Relaxed point defects in Ca4Ba3BrClH12 (P-6)

Each is one defect in a periodic cell, named by the atoms that it adds and removes. Nearby atoms may have rearranged, and its site needn't be the most stable one. Unless it was free, the lattice is the bulk crystal's, which may come from another functional.

Cl in place of one Ca atom (Ba9Br3Ca11Cl4H36, charge -3), loosely relaxed in r2SCAN:
63
Lattice="5.008 -8.6741 0 -5.008 -8.6741 0 0 0 -11.6932" pbc="T T T"
H -0.076 -14.549 -11.692
Br 0.004 -11.567 -11.692
Ca -0.94 -13.752 -9.789
Ca 2.365 -11.281 -9.787
Ca -1.416 -9.656 -9.789
Cl 0.01 -5.787 -9.786
H 1.453 -13.507 -9.721
H -2.408 -11.848 -9.711
H 0.962 -9.331 -9.716
H -2.952 -7.873 -9.642
H 3.28 -7.29 -9.646
H -0.335 -2.188 -9.641
Ca 4.998 -8.668 -8.995
H 0.002 -15.205 -7.953
H -3.156 -9.75 -7.956
H 3.16 -9.742 -7.941
Br 0.004 -11.559 -7.774
H -0.937 -8.39 -7.768
Ba 1.586 -7.713 -7.786
Ba -2.457 -6.178 -7.782
H 2.728 -5.282 -7.772
H -1.788 -3.673 -7.768
Ba 0.874 -3.467 -7.769
Ca 2.5 -11.152 -5.851
Ca -0.892 -13.922 -5.85
H 1.413 -13.559 -5.844
H -2.424 -11.8 -5.845
Ca -1.601 -9.614 -5.848
H 1.02 -9.339 -5.845
H -2.873 -7.787 -5.845
H 3.161 -7.255 -5.847
Cl 0.007 -5.799 -5.839
H -0.293 -2.299 -5.845
Br 0.003 -11.561 -3.923
H -0.936 -8.392 -3.924
Ba 1.594 -7.719 -3.902
Ba -2.467 -6.186 -3.908
H 2.731 -5.281 -3.923
H -1.79 -3.672 -3.926
Ba 0.87 -3.455 -3.919
H 3.159 -9.743 -3.753
H 0.001 -15.204 -3.742
H -3.151 -9.753 -3.74
Ca 5 -8.67 -2.701
H -2.949 -7.875 -2.055
H 3.281 -7.288 -2.05
H -0.335 -2.19 -2.055
H 1.455 -13.508 -1.976
H -2.407 -11.853 -1.984
H 0.958 -9.328 -1.982
Ca -0.935 -13.753 -1.901
Ca 2.361 -11.274 -1.909
Ca -1.415 -9.66 -1.902
Cl 0.008 -5.787 -1.914
H 2.603 -10.151 -0.001
H -2.528 -10.014 -0.001
H -0.821 -8.319 0
Ba 1.773 -7.789 -0.005
Ba -2.611 -6.326 -0.001
H 2.616 -5.213 -0.001
H -1.786 -3.798 -0.004
Ba 0.846 -3.246 -0.005
Cl -0.005 -0.019 0.001

Cl in place of one Ca atom (Ba9Br3Ca11Cl4H36, charge +2, atomic moments summing to 0.5 μB), loosely relaxed in r2SCAN:
63
Lattice="5.008 -8.6741 0 -5.008 -8.6741 0 0 0 -11.6932" pbc="T T T"
Br 0.252 -11.364 -11.61
Ba -2.406 -6.085 -11.638
H -2.838 -9.976 -11.526
Ca -4.785 -8.754 -11.491
H -1.697 -3.616 -11.509
Cl -0.418 -14.79 -11.062
H -2.215 -11.973 -9.917
H -3.212 -7.914 -9.769
Cl 0.176 -5.81 -9.789
Ca 2.662 -10.836 -9.678
Ca -1.355 -9.497 -9.684
H 0.11 -1.897 -9.72
H 1.023 -9.137 -9.648
H 3.546 -8.63 -9.565
H -1.654 -12.211 -9.442
H -1.641 -3.636 -7.985
Br 0.209 -11.59 -7.879
H -2.816 -9.95 -7.849
H -0.922 -8.228 -7.787
Ba -2.557 -6.083 -7.845
Ba 1.732 -7.7 -7.715
Ba 1.039 -3.555 -7.744
H -0.147 -15.312 -7.589
H 3.168 -9.843 -7.645
Ca -4.815 -8.857 -7.497
H 2.705 -5.384 -7.402
H 1.621 -13.472 -5.855
Ca -1.434 -9.647 -5.851
H -3.245 -7.944 -5.908
Cl -0.04 -5.782 -5.869
H -0.021 -1.899 -5.854
Ca -0.726 -13.812 -5.825
H -2.273 -11.869 -5.841
Ca 2.523 -11.144 -5.778
H 0.98 -9.299 -5.85
H 3.708 -7.963 -5.746
H 0.096 -15.052 -3.925
Br 0.097 -11.539 -3.883
H -0.931 -8.36 -3.851
Ba 1.59 -7.77 -3.915
Ba -2.393 -6.163 -3.908
H 2.835 -5.368 -3.9
H -1.627 -3.649 -3.853
Ba 1.046 -3.472 -3.899
H -2.955 -9.791 -3.81
H 3.096 -9.847 -3.842
Ca -4.969 -8.691 -3.717
Ca -0.64 -13.825 -2.131
Ca 2.509 -11.142 -1.964
H 0.988 -9.277 -1.985
H 3.632 -7.635 -1.983
H 1.622 -13.485 -1.898
H -2.295 -11.977 -1.862
Ca -1.475 -9.69 -1.908
Cl 0.011 -5.8 -1.932
H -0.045 -1.809 -1.907
H -3.403 -7.886 -1.743
H 2.234 -5.423 -1.013
H 2.728 -5.475 -0.413
H 3.272 -9.849 -0.011
H -0.952 -8.277 -0.002
Ba 1.616 -7.899 -0.021
Ba 0.847 -3.431 -0.045

Cl in place of one Ca atom (Ba9Br3Ca11Cl4H36, charge -2, atomic moments summing to 0.3 μB), loosely relaxed in r2SCAN:
63
Lattice="5.008 -8.6741 0 -5.008 -8.6741 0 0 0 -11.6932" pbc="T T T"
H 2.435 -5.35 -11.035
H -2.406 -11.868 -9.768
Ca 2.467 -11.245 -9.756
Ca -1.499 -9.676 -9.784
H 0.973 -9.364 -9.752
Cl -0.019 -5.821 -9.779
H 1.564 -13.563 -9.72
Ca -0.799 -13.932 -9.494
H -3.086 -7.919 -9.516
H -0.244 -1.993 -9.482
H 3.503 -7.622 -9.313
Ca 0.009 -0.059 -7.875
Br 0.033 -11.601 -7.792
H -2.989 -9.91 -7.785
H 2.979 -9.865 -7.755
Ba 1.538 -7.801 -7.788
Ba -2.399 -6.161 -7.77
Ba 1.007 -3.542 -7.815
H 0.12 -15.061 -7.707
H -0.984 -8.41 -7.742
H 2.791 -5.424 -7.662
H -1.66 -3.675 -7.737
H 1.545 -13.473 -5.855
H -2.355 -11.958 -5.859
Ca 2.494 -11.15 -5.864
Ca -1.62 -9.726 -5.862
H 0.895 -9.378 -5.871
H -3.36 -7.961 -5.857
Cl 0.063 -5.809 -5.865
H -0.107 -1.825 -5.875
Ca -0.774 -13.953 -5.848
H 3.588 -7.713 -5.85
H 0.107 -15.044 -3.977
H 2.988 -9.857 -3.961
H -0.993 -8.404 -3.982
Ba 1.513 -7.803 -3.951
H 2.77 -5.408 -4.036
H -1.668 -3.668 -3.973
Br 0.036 -11.589 -3.929
H -2.997 -9.899 -3.935
Ba -2.397 -6.149 -3.94
Ba 0.99 -3.525 -3.932
Ca 0.006 -0.034 -3.808
H 3.443 -7.564 -2.389
Ca -0.835 -13.876 -2.191
H -3.096 -7.925 -2.214
H -0.246 -1.963 -2.237
H 1.547 -13.555 -2.004
H -2.415 -11.875 -1.97
Ca 2.454 -11.242 -1.962
H 0.968 -9.359 -1.977
Ca -1.495 -9.669 -1.94
Cl 0.036 -5.811 -1.946
H 2.446 -5.182 -0.242
Cl -0.271 -15.436 -0.023
Br 0.018 -11.676 -0.018
H 3.032 -10.112 -0.019
H -2.732 -9.77 -0.02
H -0.758 -8.39 -0.019
Ba 1.871 -7.83 -0.005
Ba -2.406 -6.37 -0.027
H -1.76 -3.805 -0.027
Ba 0.762 -3.094 -0.015

Br in place of one Ba atom (Ba8Br4Ca12Cl3H36, charge +3), loosely relaxed in r2SCAN:
63
Lattice="5.008 -8.6741 0 -5.008 -8.6741 0 0 0 -11.6932" pbc="T T T"
H -1.529 -8.672 -11.629
H -1.738 -3.359 -11.607
Br 1.224 -14.721 -11.127
H 3.301 -7.435 -10.139
H 0.012 -1.476 -9.987
H -2.388 -12.064 -9.777
Ca 2.65 -10.853 -9.811
Cl 0.154 -5.772 -9.777
H -3.157 -8.06 -9.738
H 0.883 -9.297 -9.636
Ca -1.016 -13.987 -9.487
Ca -1.236 -10.059 -9.329
H -3.102 -8.613 -9.159
H -1.616 -3.563 -7.98
H 0.037 -15.195 -7.881
Br 0.344 -11.908 -7.934
Ba -2.418 -6.013 -7.943
H -2.937 -9.883 -7.802
H 3.131 -9.765 -7.807
H -0.967 -8.394 -7.816
Ba 1.598 -7.712 -7.753
Ba 0.958 -3.522 -7.775
H 2.768 -5.386 -7.631
Ca -4.948 -8.733 -7.44
H -2.31 -11.904 -5.949
H 0.953 -9.343 -5.91
Cl -0.063 -5.82 -5.868
Ca -0.728 -13.952 -5.815
H 1.653 -13.546 -5.839
Ca 2.534 -11.138 -5.809
Ca -1.528 -9.622 -5.832
H -3.382 -7.945 -5.847
H 3.681 -7.732 -5.812
H -0.084 -1.759 -5.826
Br 0.027 -11.522 -4.069
H -2.949 -9.922 -4.04
Ca -4.882 -8.746 -3.958
H -0.98 -8.325 -3.974
H 2.83 -5.342 -3.991
Ba 0.986 -3.539 -3.951
Ba 1.601 -7.707 -3.916
H -1.636 -3.577 -3.895
H 0.032 -15.117 -3.829
H 3.092 -9.757 -3.821
Ba -2.431 -6.065 -3.709
Ca -1.534 -9.763 -2.333
Ca -0.693 -13.679 -2.201
H 1.44 -13.19 -2.075
H 0.749 -9.245 -2.074
Ca 2.427 -11.158 -1.953
H -3.463 -8.287 -1.998
H -2.414 -11.947 -1.916
Cl 0.088 -5.759 -1.906
H -0.111 -1.683 -1.868
H 3.41 -7.152 -1.519
Ca 4.8 -8.477 -0.269
H 2.914 -9.638 -0.119
H -1.981 -8.056 -0.089
H 3.129 -5.657 -0.14
H -1.938 -13.546 -0.041
Br -0.122 -11.232 -0.034
Ba 1.19 -7.885 -0.033
Ba 0.737 -3.433 -0.027

Br in place of one Ba atom (Ba8Br4Ca12Cl3H36, charge -1), loosely relaxed in r2SCAN:
63
Lattice="5.008 -8.6741 0 -5.008 -8.6741 0 0 0 -11.6932" pbc="T T T"
H -3.383 -9.867 -11.104
H -3.933 -10.013 -10.476
H 3.558 -7.476 -9.859
Ca -0.753 -13.802 -9.828
H -2.432 -11.854 -9.773
Ca 2.47 -11.149 -9.823
H 0.915 -9.236 -9.754
H 1.464 -13.247 -9.734
Cl 0.165 -5.721 -9.715
H -0.041 -1.916 -9.675
Ca -1.497 -9.709 -9.51
H -3.672 -8.061 -9.488
Ba -2.46 -6.054 -8.027
H 3.083 -9.773 -7.851
H 0.03 -14.999 -7.795
Br 0.04 -11.503 -7.758
H -0.958 -8.309 -7.797
Ba 1.619 -7.698 -7.822
H 2.796 -5.335 -7.754
H -1.661 -3.578 -7.817
Ba 0.992 -3.5 -7.76
H -2.95 -9.867 -7.727
Ca -4.939 -8.637 -7.705
Ca -0.747 -13.878 -5.87
H 1.619 -13.468 -5.876
H -2.335 -11.908 -5.871
Ca 2.509 -11.112 -5.875
Ca -1.523 -9.627 -5.883
H 0.981 -9.247 -5.882
H -3.378 -7.891 -5.879
H 3.631 -7.657 -5.874
Cl -0.056 -5.819 -5.875
H -0.107 -1.726 -5.868
H -2.936 -9.863 -4.057
Br 0.036 -11.491 -3.995
Ca -4.948 -8.686 -3.959
H -0.956 -8.298 -3.98
H 2.802 -5.325 -3.972
Ba 0.991 -3.48 -3.968
H 0.034 -15.02 -3.925
H 3.056 -9.777 -3.923
Ba 1.619 -7.704 -3.943
H -1.652 -3.579 -3.943
Ba -2.464 -6.054 -3.745
Ca -1.522 -9.669 -2.259
H -3.584 -8.163 -2.232
Cl 0.147 -5.744 -2.059
H -0.076 -1.828 -2.077
H 1.476 -13.236 -2.03
H -2.425 -11.785 -1.967
H 0.923 -9.224 -2.004
Ca -0.75 -13.765 -1.935
Ca 2.494 -11.122 -1.941
H 3.605 -7.514 -1.921
Ca 0.161 -16.852 -0.091
H 2.733 -5.285 -0.058
Ba 0.821 -3.524 -0.068
H 0.06 -14.737 -0.049
Br -0.076 -11.346 -0.026
H 3.229 -9.622 -0.005
Br -1.679 -7.853 -0.024
Ba 1.584 -7.675 -0.036
H -1.71 -3.421 -0.031

Br in place of one Ba atom (Ba8Br4Ca12Cl3H36, charge -3), relaxed in r2SCAN:
63
Lattice="5.008 -8.6741 0 -5.008 -8.6741 0 0 0 -11.6932" pbc="T T T"
Ca -4.665 -8.338 -11.67
Br -2.45 -6.594 -11.632
Ca -1.589 -9.59 -9.851
Ca -0.861 -13.841 -9.792
Ca 2.451 -11.158 -9.772
H -2.435 -11.86 -9.745
H 1.022 -9.293 -9.739
Cl 0.24 -5.74 -9.676
H 1.33 -13.208 -9.563
H 3.515 -7.58 -9.576
H -3.651 -8.269 -9.467
H -0.192 -1.923 -9.545
Ba -2.493 -6.118 -8.103
H -1.015 -8.334 -7.899
H 0.032 -15.039 -7.779
Ba 1.542 -7.763 -7.776
H -1.689 -3.638 -7.785
Ca -0.019 -0.047 -7.764
Br -0.059 -11.462 -7.722
H -3.025 -9.875 -7.658
H 2.973 -9.835 -7.728
H 2.77 -5.376 -7.694
Ba 0.982 -3.501 -7.745
Ca -0.749 -13.91 -5.851
H 1.599 -13.505 -5.854
Ca 2.424 -11.181 -5.851
Cl -0.145 -5.849 -5.856
H -2.387 -11.937 -5.845
Ca -1.61 -9.648 -5.849
H 0.859 -9.267 -5.845
H -3.381 -7.881 -5.847
H 3.582 -7.672 -5.847
H -0.178 -1.793 -5.844
Br -0.055 -11.476 -3.973
H -3.025 -9.874 -4.025
H 2.97 -9.835 -3.966
H 2.766 -5.381 -4
Ba 0.981 -3.509 -3.958
H 0.031 -15.042 -3.922
Ba 1.535 -7.759 -3.927
H -1.69 -3.642 -3.919
Ca -0.022 -0.048 -3.911
H -1.017 -8.338 -3.806
Ba -2.492 -6.12 -3.624
H -3.636 -8.241 -2.206
H -0.191 -1.927 -2.16
H 1.349 -13.24 -2.122
H 3.506 -7.576 -2.132
H -2.441 -11.868 -1.958
H 1.028 -9.299 -1.967
Cl 0.207 -5.747 -2.016
Ca -0.854 -13.847 -1.91
Ca 2.451 -11.168 -1.927
Ca -1.586 -9.616 -1.865
H -0.53 -15.052 -0.006
Br 0.007 -11.631 -0.008
H -2.978 -9.85 -0.006
H 3.303 -9.658 -0.006
H -0.616 -8.812 -0.019
Ba 1.668 -7.702 -0.003
H 2.604 -5.181 -0.014
H -1.742 -3.407 -0.002
Ba 0.79 -3.392 -0.001

Br in place of one Ba atom (Ba8Br4Ca12Cl3H36, charge +2, atomic moments summing to 0.3 μB), loosely relaxed in r2SCAN:
63
Lattice="5.008 -8.6741 0 -5.008 -8.6741 0 0 0 -11.6932" pbc="T T T"
H -2.789 -9.819 -11.633
H 2.972 -9.84 -11.645
Ba 1.493 -7.736 -11.629
H -1.75 -8.17 -11.386
Ca 0.065 -0.314 -11.211
H -1.244 -7.614 -11.135
H 3.635 -7.637 -9.853
H 1.435 -13.35 -9.832
Cl 0.06 -5.742 -9.793
H -0.157 -2.03 -9.776
H -2.363 -11.993 -9.723
Ca 2.353 -11.185 -9.678
H 0.758 -9.252 -9.749
Ca -0.795 -13.791 -9.647
Ca -1.643 -9.751 -9.514
H -3.563 -8.227 -9.524
Ba -2.476 -6.079 -7.985
H 3.031 -9.773 -7.857
H -0.002 -14.999 -7.81
Br -0.01 -11.51 -7.753
H -1.035 -8.321 -7.777
Ba 1.523 -7.721 -7.813
H 2.745 -5.355 -7.776
H -1.722 -3.578 -7.808
Ba 0.943 -3.486 -7.773
H -3.016 -9.882 -7.671
Ca -4.972 -8.635 -7.681
Ca -0.823 -13.827 -5.894
H 1.566 -13.398 -5.918
Ca 2.453 -11.081 -5.925
H 0.886 -9.259 -5.88
H -3.433 -7.857 -5.867
H 3.589 -7.644 -5.869
Cl -0.066 -5.731 -5.885
H -2.387 -11.889 -5.786
Ca -1.612 -9.615 -5.847
H -0.148 -1.646 -5.838
Ca 0.065 -17.211 -4.198
H 0.002 -14.897 -3.975
Ba 1.414 -7.676 -3.991
Br 0.125 -11.458 -3.906
H -1.1 -8.281 -3.882
Ba -2.441 -5.899 -3.886
H 2.731 -5.336 -3.867
H -1.711 -3.435 -3.909
Ba 0.923 -3.425 -3.883
H -3.055 -9.756 -3.842
H 3.1 -9.575 -3.794
Ca -0.779 -13.573 -2.132
Ca -1.558 -9.724 -2.079
H 3.331 -8.301 -2.116
H -2.348 -11.882 -2.04
Ca 2.515 -10.913 -1.999
H 3.368 -7.526 -1.975
H 0.845 -9.112 -1.946
Cl 0.042 -5.811 -1.919
H -0.117 -1.792 -1.732
Br -3.842 -7.178 -1.363
H 2.417 -13.027 -1.208
H -2.043 -4.057 -0.655
H 3.109 -5.569 -0.177
Br 0.007 -11.448 -0.106
Ba 1.109 -3.59 -0.041

Br in place of one Ba atom (Ba8Br4Ca12Cl3H36, charge +4, atomic moments summing to 0.3 μB), loosely relaxed in r2SCAN:
63
Lattice="5.008 -8.6741 0 -5.008 -8.6741 0 0 0 -11.6932" pbc="T T T"
H -1.551 -8.716 -11.664
Ba 1.14 -7.797 -11.689
H -1.797 -3.273 -11.622
Br 1.231 -14.622 -11.334
H 3.302 -7.373 -10.152
H 0.015 -1.427 -9.999
H -2.395 -12.045 -9.824
Ca 2.638 -10.811 -9.787
H -3.213 -7.981 -9.781
Cl 0.1 -5.707 -9.783
H 0.855 -9.286 -9.652
Ca -0.986 -13.952 -9.522
Ca -1.256 -10.042 -9.366
H -3.109 -8.519 -9.21
Ba -2.406 -5.997 -7.968
H -1.622 -3.527 -7.972
H 0.059 -15.191 -7.919
Br 0.32 -11.886 -7.925
H -2.931 -9.879 -7.831
H 3.116 -9.727 -7.812
H -0.98 -8.383 -7.837
Ba 1.571 -7.699 -7.777
Ba 0.992 -3.515 -7.785
H 2.794 -5.386 -7.648
Ca -4.934 -8.74 -7.457
H -2.274 -11.947 -5.909
Ca 2.497 -11.103 -5.936
Ca -1.495 -9.697 -5.866
H 0.941 -9.371 -5.93
H -3.385 -7.978 -5.852
Cl -0.066 -5.815 -5.871
Ca -0.718 -13.951 -5.817
H 1.711 -13.55 -5.811
H 3.7 -7.755 -5.808
H -0.115 -1.807 -5.838
H -2.942 -9.965 -4.057
Ca -4.896 -8.811 -3.971
H -0.93 -8.432 -4.017
H 2.821 -5.36 -3.99
Ba 0.966 -3.569 -3.957
Br 0.169 -11.632 -3.942
H 3.091 -9.894 -3.866
Ba 1.605 -7.729 -3.944
H 0.035 -15.156 -3.76
Ba -2.403 -6.332 -3.801
H -2.061 -3.983 -2.954
H 2.345 -12.945 -2.389
Ca -1.515 -9.825 -2.344
Ca -0.795 -13.751 -2.184
H 0.74 -9.176 -2.044
H -3.438 -8.339 -2.02
H -2.439 -11.989 -1.933
Cl 0.06 -5.776 -1.95
H -0.209 -1.597 -1.854
Ca 2.419 -10.819 -1.799
H 3.355 -7.196 -1.539
Ca 4.801 -8.43 -0.221
H -2.015 -8.12 -0.159
Br -0.097 -11.283 -0.062
H 3.029 -5.611 -0.109
Ba 0.688 -3.406 -0.054
H -1.976 -13.503 -0.018
H 2.892 -9.523 -0.021

Br in place of one Ba atom (Ba8Br4Ca12Cl3H36, charge -2, atomic moments summing to 0.4 μB), loosely relaxed in r2SCAN:
63
Lattice="5.008 -8.6741 0 -5.008 -8.6741 0 0 0 -11.6932" pbc="T T T"
Br -1.546 -7.733 -11.663
H -3.117 -9.912 -11.444
H -3.495 -9.872 -10.559
Ca -0.77 -13.834 -9.801
Ca 2.489 -11.145 -9.782
H 0.968 -9.235 -9.77
H 1.456 -13.266 -9.729
H -2.348 -11.923 -9.74
H 3.51 -7.494 -9.682
Cl 0.214 -5.692 -9.681
Ca -1.464 -9.766 -9.572
H -3.778 -7.866 -9.546
H -0.259 -1.989 -9.536
Ba -2.46 -6.073 -8.01
Ca 0.002 -17.336 -7.845
H 0.03 -14.993 -7.764
H -2.962 -9.819 -7.771
H 2.997 -9.776 -7.789
H -0.97 -8.329 -7.824
Ba 1.577 -7.702 -7.786
H -1.684 -3.599 -7.761
Ba 0.992 -3.463 -7.775
Br 0.041 -11.505 -7.742
H 2.782 -5.339 -7.705
Ca -0.748 -13.896 -5.863
H 1.604 -13.484 -5.862
H -2.34 -11.87 -5.877
Ca 2.477 -11.118 -5.868
Ca -1.569 -9.615 -5.87
H 0.909 -9.247 -5.866
H -3.364 -7.886 -5.869
H 3.595 -7.659 -5.86
Cl -0.078 -5.811 -5.873
H -0.136 -1.733 -5.872
Br 0.011 -11.477 -3.973
H -2.985 -9.866 -4.034
H 3.004 -9.778 -3.952
H 2.783 -5.352 -4.015
H -1.68 -3.593 -3.96
Ba 0.981 -3.491 -3.998
H 0.042 -15.01 -3.939
Ca -4.998 -8.677 -3.947
H -1.004 -8.321 -3.918
Ba 1.565 -7.716 -3.936
Ba -2.464 -6.071 -3.737
H -3.582 -8.137 -2.221
H -0.161 -1.922 -2.202
Ca -1.636 -9.698 -2.146
H 3.556 -7.505 -2.056
H 1.447 -13.266 -2.025
H -2.412 -11.901 -2.022
Ca 2.491 -11.125 -1.958
H 0.979 -9.22 -1.957
Cl 0.177 -5.699 -2.045
Ca -0.795 -13.783 -1.944
H -0.084 -14.833 -0.054
Br -0.032 -11.372 -0.037
H 3.381 -9.596 -0.022
Ca -4.602 -8.244 -0.031
Ba 1.719 -7.623 -0.023
H 2.715 -5.223 -0.04
H -1.742 -3.404 -0.041
Ba 0.812 -3.402 -0.028

Br in place of one Ca atom (Ba9Br4Ca11Cl3H36, charge +1), loosely relaxed in r2SCAN:
63
Lattice="5.008 -8.6741 0 -5.008 -8.6741 0 0 0 -11.6932" pbc="T T T"
Br 0.249 -11.29 -11.641
Ba -2.362 -6.082 -11.645
H -2.839 -9.987 -11.478
H -1.726 -3.637 -11.528
Ca -4.781 -8.765 -11.276
Br -0.444 -14.664 -10.873
H -2.246 -12.036 -9.915
H -1.939 -12.74 -9.793
H -3.106 -7.896 -9.809
Cl 0.236 -5.804 -9.829
Ca -1.312 -9.491 -9.679
H 0.975 -9.15 -9.655
H 0.111 -1.947 -9.74
Ca 2.711 -10.772 -9.64
H 3.604 -8.594 -9.578
H -1.633 -3.674 -8.008
Br 0.137 -11.586 -7.88
H -2.875 -9.869 -7.853
Ba -2.495 -6.091 -7.866
H -0.889 -8.241 -7.777
Ba 1.738 -7.719 -7.722
Ba 1.047 -3.531 -7.738
H 3.131 -9.888 -7.566
H 0.095 -15.265 -7.491
Ca -4.922 -8.787 -7.417
H 2.648 -5.387 -7.368
Ca -0.727 -13.87 -5.872
H 1.648 -13.451 -5.856
Ca -1.447 -9.656 -5.851
H -3.195 -7.95 -5.865
Cl -0.046 -5.778 -5.872
H -2.307 -11.813 -5.837
Ca 2.495 -11.157 -5.801
H 0.96 -9.297 -5.837
H -0.04 -1.868 -5.802
H 3.697 -7.861 -5.667
H 0.117 -15.035 -3.901
Br 0.093 -11.547 -3.888
Ba 1.598 -7.735 -3.928
Ba -2.402 -6.152 -3.906
H 2.838 -5.348 -3.908
H -1.625 -3.652 -3.859
Ba 1.058 -3.48 -3.921
H -2.97 -9.778 -3.775
H 3.054 -9.835 -3.824
H -0.936 -8.361 -3.846
Ca -5.007 -8.672 -3.686
Ca -0.66 -13.814 -2.157
Ca 2.505 -11.141 -1.973
H 1.009 -9.257 -2.004
H 3.599 -7.508 -2.003
H -0.087 -1.88 -2.023
H 1.611 -13.484 -1.9
H -2.304 -11.952 -1.875
Ca -1.464 -9.685 -1.902
Cl 0.011 -5.814 -1.949
H -3.399 -7.895 -1.708
H 2.194 -5.443 -1.076
H 2.684 -5.463 -0.468
H 3.349 -9.902 -0.057
Ba 0.801 -3.409 -0.091
H -0.924 -8.271 -0.015
Ba 1.673 -7.936 -0.014

Br in place of one Ca atom (Ba9Br4Ca11Cl3H36, charge +3), loosely relaxed in r2SCAN:
63
Lattice="5.008 -8.6741 0 -5.008 -8.6741 0 0 0 -11.6932" pbc="T T T"
H 2.992 -5.354 -11.552
H -2.926 -9.937 -11.513
H -1.78 -3.726 -11.519
Ca -4.838 -8.693 -11.161
Br -0.15 -14.633 -10.047
H -2.426 -11.745 -9.931
H -1.796 -12.186 -9.839
H -3.041 -7.992 -9.776
Cl 0.221 -5.85 -9.814
Ca 2.651 -10.891 -9.685
Ca -1.365 -9.577 -9.743
H 0.921 -9.306 -9.745
H 3.474 -8.648 -9.583
H 0.069 -1.89 -9.644
H -1.706 -14.123 -8.233
H -1.651 -3.72 -7.985
Ba -2.465 -6.153 -7.914
Br 0.134 -11.613 -7.836
H -2.906 -9.979 -7.834
H -0.962 -8.327 -7.805
Ba 1.588 -7.921 -7.798
Ba 0.951 -3.556 -7.811
H 3.085 -9.941 -7.579
H 2.838 -5.414 -7.605
Ca 0.062 -0.252 -7.499
H 3.782 -7.325 -6.26
H -3.281 -7.901 -6.046
H -0.07 -2.018 -5.982
H 1.61 -13.571 -5.895
H -2.297 -12.096 -5.928
Ca -1.476 -9.704 -5.888
Cl 0.092 -5.845 -5.946
Ca 2.512 -11.246 -5.837
H 0.991 -9.338 -5.833
Ca -0.657 -13.769 -5.616
Ba 1.681 -7.766 -3.959
Ba 1.03 -3.506 -3.955
Br 0.113 -11.526 -3.899
H -2.942 -9.802 -3.852
H 3.231 -9.776 -3.889
H -0.859 -8.392 -3.912
Ba -2.326 -6.206 -3.941
H 2.889 -5.358 -3.856
H -1.631 -3.692 -3.903
H 0.116 -15.072 -3.819
Ca -4.865 -8.676 -3.338
Ca -0.65 -13.707 -2.085
H -0.089 -1.933 -2.053
Ca 2.523 -11.213 -1.986
H 1.121 -9.305 -2.025
H 1.632 -13.554 -1.942
H -2.343 -12.003 -1.883
Ca -1.436 -9.71 -1.926
Cl 0.171 -5.853 -1.929
H -3.217 -7.959 -1.822
H 3.949 -7.454 -1.553
H 2.541 -5.313 -0.499
H 3.401 -9.988 -0.054
Ba 0.718 -3.378 -0.109
Br 0.181 -11.464 -0.042
H -0.883 -8.358 -0.045
Ba 1.672 -7.971 -0.012
Ba -2.33 -6.194 -0.018

Br in place of one Ca atom (Ba9Br4Ca11Cl3H36, charge -1), loosely relaxed in r2SCAN:
63
Lattice="5.008 -8.6741 0 -5.008 -8.6741 0 0 0 -11.6932" pbc="T T T"
H -1.833 -3.881 -11.424
H -2.32 -4.246 -10.908
Ca -0.876 -13.809 -9.769
H 1.561 -13.506 -9.828
Cl -0.048 -5.651 -9.822
H -2.355 -11.805 -9.725
Ca -1.442 -9.599 -9.724
H 0.972 -9.2 -9.727
H -3.188 -7.943 -9.456
H 3.381 -7.359 -9.539
Ca 2.425 -11.03 -9.448
H -0.206 -1.941 -9.313
Ca -4.969 -8.637 -7.869
H 0.069 -14.977 -7.819
Br 0.037 -11.525 -7.802
H -2.95 -9.831 -7.757
H -0.977 -8.279 -7.775
Ba 1.535 -7.627 -7.781
Ba -2.443 -6.052 -7.79
H 2.784 -5.307 -7.761
Ba 1.013 -3.463 -7.754
H 2.965 -9.692 -7.72
H -1.709 -3.555 -7.696
Ca -0.778 -13.892 -5.862
H 1.518 -13.415 -5.866
H -2.294 -11.874 -5.869
Ca 2.462 -11.019 -5.868
Ca -1.577 -9.607 -5.862
H 0.886 -9.235 -5.857
H -3.384 -7.856 -5.868
H 3.563 -7.588 -5.857
Cl -0.007 -5.727 -5.859
H -0.12 -1.683 -5.867
H -1.703 -3.554 -4.068
H -2.948 -9.836 -3.98
H 2.946 -9.695 -4.007
H 2.784 -5.31 -3.96
Ba 1.019 -3.464 -3.973
H 0.067 -14.976 -3.906
Br 0.026 -11.532 -3.939
Ca -4.972 -8.647 -3.866
H -0.984 -8.271 -3.944
Ba 1.523 -7.625 -3.924
Ba -2.45 -6.048 -3.931
H -0.197 -1.945 -2.446
Ca 2.409 -11.083 -2.296
H -3.202 -7.952 -2.289
H 3.372 -7.33 -2.186
H -2.352 -11.809 -1.992
Ca -1.447 -9.607 -2.012
H 0.955 -9.218 -2.005
Ca -0.858 -13.799 -1.948
H 1.594 -13.444 -1.899
Cl -0.113 -5.583 -1.849
Br 3.596 -9.84 -0.054
H -0.268 -14.872 -0.014
Br 0.078 -11.493 -0.002
H -2.732 -9.584 -0.023
H -0.771 -8.295 -0.022
Ba 1.724 -7.478 -0.024
Ba -2.835 -6.745 -0.042
H 2.649 -5.091 -0.013
Ba 1.038 -3.127 -0.011
